Relaxed surfaces of Zn2SnSiP4 (I-4)

Miller indices refer to the conventional cell with roughly a = 5.5 Å, c = 10.8 Å. A slab's termination, or an adsorbate's site, needn't be the most stable one. Unless it was free, the lattice is the bulk crystal's, which may come from another functional.

A (101) slab (24 P, 6 Si, 6 Sn and 12 Zn atoms), relaxed in r2SCAN+rVV10 with the first 20 atoms held:
48
Lattice="6.6802 0 0 -2.1608 10.0168 0 0 0 28.9905" pbc="T T F"
Zn 1.08 2.526 12.044
Zn 3.34 7.535 12.044
P 0.103 4.605 12.685
P 2.362 9.613 12.685
Sn 4.421 4.033 13.269
Sn 0 9.042 13.269
P 0.939 1.098 13.947
P 3.199 6.106 13.947
Si 5.501 0.532 14.495
Si 1.08 5.54 14.495
P 4.415 2.399 15.16
P -0.006 7.407 15.16
Zn 2.161 2.039 15.721
Zn 4.421 7.047 15.721
P 1.026 4.044 16.188
P 3.286 9.052 16.188
Zn 5.501 3.546 16.947
Zn 1.08 8.554 16.947
P 2.263 0.616 17.589
P 4.523 5.624 17.589
P 2.331 3.929 7.723
Sn 2.223 7.582 7.86
Sn -0.149 3.227 8.134
P 5 7.547 8.061
Zn 2.944 1.817 8.184
P 1.153 9.8 9.05
P 5.26 5.561 9.086
Si -0.998 9.299 9.58
Si 3.202 4.697 9.669
P 0.079 1.305 10.068
P 2.161 6.559 10.256
Zn 4.521 0.971 10.754
Zn 0.008 6.067 10.886
P 3.335 3.036 11.233
P -1.161 8.018 11.396
Sn 6.58 0.059 18.149
Sn 2.184 5.015 18.218
P 5.366 2.117 18.854
P 0.895 7.087 18.874
Si 3.221 1.579 19.456
Si -1.219 6.416 19.46
P 4.342 8.34 20.038
P 2.275 3.494 20.213
Zn -0.084 3.489 20.293
Zn 2.013 8.477 20.34
Zn -0.69 9.477 21.05
P 5.219 5.071 21.174
P 3.439 0.4 21.375

A (211) slab (20 P, 5 Si, 5 Sn and 10 Zn atoms), relaxed in r2SCAN+rVV10 with the first 15 atoms held:
40
Lattice="6.6802 0 0 -0.0988 10.2467 0 0 0 26.047" pbc="T T F"
P 2.166 2.092 10.917
Si 3.241 8.037 11.334
P 1.123 8.725 11.717
Sn 2.161 4.376 11.933
P 6.479 5.1 12.311
Zn 1.08 0.715 12.533
P 5.555 1.586 12.789
Zn 6.581 7.3 13.132
P 4.327 7.941 13.314
Si 5.501 3.639 13.731
P 3.382 4.327 14.114
Sn 4.322 10.225 14.33
P 2.058 0.703 14.708
Zn 3.241 6.564 14.929
P 1.036 7.435 15.186
Sn 4.655 3.772 7.052
P 2.102 3.583 7.417
P 0.932 0.265 7.802
P 6.403 6.498 8.287
Zn 2.854 9.931 8.501
Zn 1.768 5.563 8.603
Si 1.093 2.27 8.908
P 5.632 2.898 9.258
Sn 0.005 8.669 9.402
Zn 5.578 5.171 10.068
P 4.38 9.508 10.071
P 3.314 5.996 10.364
Zn 4.432 1.558 10.709
Zn 2.245 2.876 15.627
P 6.636 3.532 15.728
Si 0.984 9.413 16.219
P 5.606 0.041 16.609
Sn 0.035 5.819 16.713
Zn 5.064 2.381 17.001
P 4.433 6.65 17.036
Zn 3.979 8.84 17.554
P 3.044 3.076 17.948
Si 3.059 5.239 17.917
P 1.806 8.802 18.325
P 1.418 6.58 18.73

A (121) slab (20 P, 5 Si, 5 Sn and 10 Zn atoms), relaxed in r2SCAN+rVV10 with the first 14 atoms held:
40
Lattice="6.6802 0 0 0.0988 10.2467 0 0 0 25.904" pbc="T T F"
Zn 4.519 8.795 10.975
P 5.459 2.968 11.363
Si 3.34 2.21 11.574
P 4.622 6.652 11.933
Sn 2.26 5.871 12.173
P 3.286 0.086 12.344
Zn 1.179 9.532 12.772
P 2.254 3.531 13.051
Zn 6.68 2.946 13.371
P 1.038 7.366 13.76
Si 5.6 6.607 13.971
P 0.103 0.803 14.33
Sn 4.421 0.022 14.57
P 5.545 4.483 14.74
P 6.61 8.757 7.293
P 5.833 0.645 7.427
Sn 4.681 7.241 7.896
P 4.725 4.847 8.009
Zn 3.724 0.703 8.422
Zn 2.645 4.596 8.905
P 3.146 8.813 8.973
Si 1.034 8.144 9.251
P 2.389 2.306 9.501
Sn 6.667 1.404 9.725
P 1.053 5.955 9.886
Zn 5.522 5.121 10.327
P 6.753 9.408 10.788
Zn 3.337 3.684 15.151
P 4.465 7.923 15.402
Zn 2.162 7.532 15.883
P 3.087 1.482 16.1
Si 0.967 0.648 16.435
P 2.361 5.315 16.656
Sn 0.108 4.309 17.011
Zn 5.945 7.857 17.225
P 1.256 8.96 17.482
Zn 4.498 2.213 17.752
P 0.094 2.014 18.001
Si 3.88 4.558 18.064
P 5.528 5.906 18.522
